Relaxed structures: P63/mmc Co(0001) on F-43m InSb(111)A

13 cells of Co(0001) on 4 of InSb(111)A, with [52-70] along [10-1]; the film is strained by +3.8% and +3.8% in the plane and −4.2% along its normal. The learned potential PET-MAD placed the film on the substrate, for up to three pairs of terminations. DFT then relaxed up to 6 Å on each side of the interface, with the rest of the substrate held and the rest of the film rigid, and the same atoms of each slab alone.

The interface (Co78In24Sb24), relaxed in r2SCAN+rVV10:
126
Lattice="9.2313 0 0 -4.6157 7.9946 0 0 0 48" pbc="T T F"
In 9.188 0.015 7.375
Sb -2.288 3.994 9.908
Sb 2.289 3.996 9.913
Sb 0.003 7.962 9.91
Sb 4.62 7.984 10.313
In 2.422 1.385 10.971
In 6.815 1.385 10.97
In 4.617 5.19 10.968
In -0.002 5.319 10.956
Sb 2.308 1.332 13.823
Sb 6.923 1.332 13.823
Sb 0 5.33 13.823
Sb 4.616 5.33 13.823
In 0 2.665 14.766
In 4.616 2.665 14.766
In -2.308 6.662 14.766
In 2.308 6.662 14.766
Sb 0 2.665 17.592
Sb 4.616 2.665 17.592
Sb -2.308 6.662 17.592
Sb 2.308 6.662 17.592
In 0 0 18.534
In 4.616 0 18.534
In -2.308 3.997 18.534
In 2.308 3.997 18.534
Sb 0 0 21.361
Sb 4.616 0 21.361
Sb -2.308 3.997 21.361
Sb 2.308 3.997 21.361
In 2.308 1.332 22.303
In 6.923 1.332 22.303
In 0 5.33 22.303
In 4.616 5.33 22.303
Sb 6.959 1.267 25.076
Sb 2.258 1.392 25.111
Sb -0.022 5.387 25.063
Sb 4.661 5.263 25.172
In -0.066 2.748 26.035
In 4.653 2.554 26.082
In 2.331 6.603 26.078
In -2.301 6.726 26.07
In 5.576 2.159 28.773
In -0.437 3.133 28.802
In -1.642 7.027 28.811
Sb 8.05 0.071 28.88
Sb 1.147 5.964 28.892
Sb 2.365 1.935 28.977
Sb 5.311 5.125 29.004
Co 7.521 1.702 30.934
Co 2.222 7.2 31.011
Co 2.603 0.428 31.102
Co 5.039 1.053 31.107
Co 0.803 2.287 31.065
Co 3.385 2.948 31.075
Co 5.791 3.535 31.07
Co -0.98 4.178 31.109
Co 1.529 4.658 31.054
Co 3.911 5.392 31.102
Co -2.718 6.014 31.115
Co -0.252 6.604 31.089
Co -4.487 7.816 31.066
Co 6.513 0.652 32.926
Co -0.281 1.272 32.931
Co 1.196 6.173 32.946
Co 4.025 0.025 32.997
Co 2.241 1.901 32.962
Co 4.75 2.494 32.988
Co 7.221 3.095 32.952
Co 0.448 3.73 32.976
Co 2.939 4.333 32.995
Co 5.416 4.971 32.972
Co -1.31 5.582 32.997
Co 3.651 6.839 32.965
Co -3.1 7.441 32.997
Co 2.59 0.444 34.989
Co 5.069 1.056 34.983
Co 7.549 1.67 34.984
Co 0.803 2.27 34.973
Co 3.297 2.898 34.986
Co 5.781 3.527 34.982
Co -0.975 4.129 34.985
Co 1.507 4.736 34.986
Co 3.994 5.368 34.982
Co -2.748 5.976 34.989
Co -0.253 6.586 34.993
Co 2.208 7.206 34.975
Co 4.71 7.82 34.982
Co 4.005 0.029 36.911
Co 6.491 0.644 36.911
Co -0.255 1.259 36.911
Co 2.23 1.874 36.911
Co 4.716 2.489 36.911
Co 7.201 3.104 36.911
Co 0.455 3.719 36.911
Co 2.94 4.334 36.911
Co 5.426 4.949 36.911
Co -1.32 5.564 36.911
Co 1.165 6.179 36.911
Co 3.65 6.794 36.911
Co -3.096 7.409 36.911
Co 2.585 0.439 38.829
Co 5.071 1.054 38.829
Co 7.556 1.669 38.829
Co 0.81 2.284 38.829
Co 3.295 2.899 38.829
Co 5.781 3.514 38.829
Co -0.965 4.129 38.829
Co 1.52 4.744 38.829
Co 4.005 5.359 38.829
Co -2.74 5.974 38.829
Co -0.255 6.589 38.829
Co 2.23 7.204 38.829
Co 4.716 7.819 38.829
Co 4.005 0.029 40.746
Co 6.491 0.644 40.746
Co -0.255 1.259 40.746
Co 2.23 1.874 40.746
Co 4.716 2.489 40.746
Co 7.201 3.104 40.746
Co 0.455 3.719 40.746
Co 2.94 4.334 40.746
Co 5.426 4.949 40.746
Co -1.32 5.564 40.746
Co 1.165 6.179 40.746
Co 3.65 6.794 40.746
Co -3.096 7.409 40.746

The strained slab of P63/mmc Co(0001) alone (Co78), relaxed in r2SCAN+rVV10:
78
Lattice="9.2313 0 0 -4.6157 7.9946 0 0 0 23.04" pbc="T T F"
Co 2.593 0.45 6.681
Co 5.078 1.065 6.681
Co 7.564 1.68 6.681
Co 0.818 2.295 6.681
Co 3.303 2.91 6.681
Co 5.788 3.525 6.681
Co -0.958 4.14 6.681
Co 1.528 4.755 6.681
Co 4.013 5.37 6.681
Co -2.733 5.985 6.681
Co -0.247 6.599 6.681
Co 2.238 7.215 6.681
Co -4.508 7.83 6.681
Co 4.02 0.042 8.551
Co 6.505 0.657 8.551
Co -0.241 1.272 8.551
Co 2.244 1.887 8.551
Co 4.73 2.502 8.551
Co 7.215 3.116 8.551
Co 0.469 3.732 8.551
Co 2.955 4.346 8.551
Co 5.44 4.961 8.551
Co -1.306 5.576 8.551
Co 1.179 6.191 8.551
Co 3.665 6.806 8.551
Co -3.081 7.421 8.551
Co 2.586 0.445 10.558
Co 5.072 1.06 10.558
Co 7.557 1.675 10.558
Co 0.811 2.289 10.558
Co 3.296 2.904 10.558
Co 5.782 3.519 10.558
Co -0.964 4.134 10.558
Co 1.521 4.749 10.558
Co 4.007 5.364 10.558
Co -2.739 5.979 10.558
Co -0.254 6.594 10.558
Co 2.231 7.209 10.558
Co -4.515 7.824 10.558
Co 4.009 0.035 12.479
Co 6.494 0.65 12.479
Co -0.252 1.265 12.479
Co 2.234 1.88 12.479
Co 4.719 2.495 12.479
Co 7.204 3.11 12.479
Co 0.459 3.725 12.479
Co 2.944 4.34 12.479
Co 5.429 4.955 12.479
Co -1.317 5.57 12.479
Co 1.169 6.185 12.479
Co 3.654 6.8 12.479
Co -3.092 7.415 12.479
Co 2.589 0.445 14.396
Co 5.074 1.06 14.396
Co 7.56 1.675 14.396
Co 0.813 2.29 14.396
Co 3.299 2.905 14.396
Co 5.784 3.52 14.396
Co -0.962 4.135 14.396
Co 1.524 4.75 14.396
Co 4.009 5.365 14.396
Co -2.737 5.98 14.396
Co -0.252 6.595 14.396
Co 2.234 7.21 14.396
Co -4.512 7.825 14.396
Co 4.009 0.035 16.314
Co 6.494 0.65 16.314
Co -0.252 1.265 16.314
Co 2.234 1.88 16.314
Co 4.719 2.495 16.314
Co 7.204 3.11 16.314
Co 0.459 3.725 16.314
Co 2.944 4.34 16.314
Co 5.429 4.955 16.314
Co -1.317 5.57 16.314
Co 1.169 6.185 16.314
Co 3.654 6.8 16.314
Co -3.092 7.415 16.314

The interface (Co78In24Sb24), relaxed in r2SCAN+rVV10:
126
Lattice="9.2313 0 0 -4.6157 7.9946 0 0 0 46.08" pbc="T T F"
Sb 4.703 0.044 6.83
Sb 9.156 0.042 6.834
Sb 6.927 3.902 6.831
In 2.316 0.722 8.122
In 6.93 1.331 8.128
In -0.515 5.628 8.117
In 5.147 5.63 8.124
Sb 2.31 1.347 10.878
Sb 6.924 1.331 10.942
Sb 0.013 5.321 10.878
Sb 4.603 5.32 10.879
In 0 2.665 11.836
In 4.616 2.665 11.836
In -2.308 6.662 11.836
In 2.308 6.662 11.836
Sb 0 2.665 14.662
Sb 4.616 2.665 14.662
Sb -2.308 6.662 14.662
Sb 2.308 6.662 14.662
In 0 0 15.605
In 4.616 0 15.605
In -2.308 3.997 15.605
In 2.308 3.997 15.605
Sb 0 0 18.431
Sb 4.616 0 18.431
Sb -2.308 3.997 18.431
Sb 2.308 3.997 18.431
In 2.308 1.332 19.373
In 6.923 1.332 19.373
In 0 5.33 19.373
In 4.616 5.33 19.373
Sb 2.308 1.332 22.2
Sb 6.923 1.332 22.2
Sb 0 5.33 22.2
Sb 4.616 5.33 22.2
In 4.634 2.645 23.038
In -2.31 6.661 23.036
In 2.302 6.666 23.294
In 0.033 2.694 23.362
In 1.845 4.394 25.006
Sb 4.156 2.915 25.783
Sb -2.938 6.852 25.837
In 2.725 1.033 27.348
In 3.895 7.46 27.318
In 5.878 4.479 27.394
Sb -1.196 2.465 27.465
Sb 0.753 7.534 27.518
Sb 0.97 4.557 27.685
Co 1.644 1.773 29.637
Co 6.572 3.022 29.642
Co 5.957 0.625 29.72
Co 8.408 1.113 29.657
Co 4.135 2.417 29.69
Co -0.176 3.59 29.72
Co 2.397 4.199 29.73
Co 4.766 4.913 29.719
Co -1.93 5.505 29.692
Co 0.541 6.075 29.712
Co 3.036 6.683 29.664
Co -3.662 7.309 29.674
Co -1.146 7.952 29.657
Co 7.337 0.129 31.595
Co 0.595 0.764 31.571
Co 3.061 1.393 31.557
Co 5.534 2.01 31.596
Co -1.23 2.564 31.571
Co 1.27 3.213 31.588
Co 3.794 3.829 31.605
Co 6.262 4.458 31.577
Co -0.507 5.056 31.592
Co 2.004 5.671 31.589
Co 4.477 6.336 31.582
Co -2.242 6.93 31.567
Co 0.246 7.53 31.586
Co 5.895 0.557 33.6
Co 8.383 1.166 33.599
Co 1.63 1.779 33.597
Co 4.108 2.386 33.605
Co 6.603 3.017 33.6
Co -0.154 3.627 33.595
Co 2.339 4.237 33.602
Co 4.825 4.862 33.595
Co -1.932 5.475 33.602
Co 0.559 6.087 33.599
Co 3.042 6.697 33.605
Co -3.695 7.311 33.596
Co -1.209 7.931 33.588
Co 7.313 0.141 35.527
Co 0.567 0.756 35.527
Co 3.052 1.371 35.527
Co 5.538 1.986 35.527
Co -1.208 2.601 35.527
Co 1.277 3.216 35.527
Co 3.763 3.831 35.527
Co 6.248 4.446 35.527
Co -0.498 5.06 35.527
Co 1.987 5.676 35.527
Co 4.473 6.29 35.527
Co -2.273 6.905 35.527
Co 0.212 7.52 35.527
Co 5.893 0.551 37.444
Co 8.378 1.166 37.444
Co 1.632 1.781 37.444
Co 4.117 2.396 37.444
Co 6.603 3.011 37.444
Co -0.143 3.626 37.444
Co 2.342 4.24 37.444
Co 4.828 4.856 37.444
Co -1.918 5.471 37.444
Co 0.567 6.085 37.444
Co 3.052 6.7 37.444
Co -3.694 7.315 37.444
Co -1.208 7.93 37.444
Co 7.313 0.141 39.362
Co 0.567 0.756 39.362
Co 3.052 1.371 39.362
Co 5.538 1.986 39.362
Co -1.208 2.601 39.362
Co 1.277 3.216 39.362
Co 3.763 3.831 39.362
Co 6.248 4.446 39.362
Co -0.498 5.06 39.362
Co 1.987 5.676 39.362
Co 4.473 6.29 39.362
Co -2.273 6.905 39.362
Co 0.212 7.52 39.362
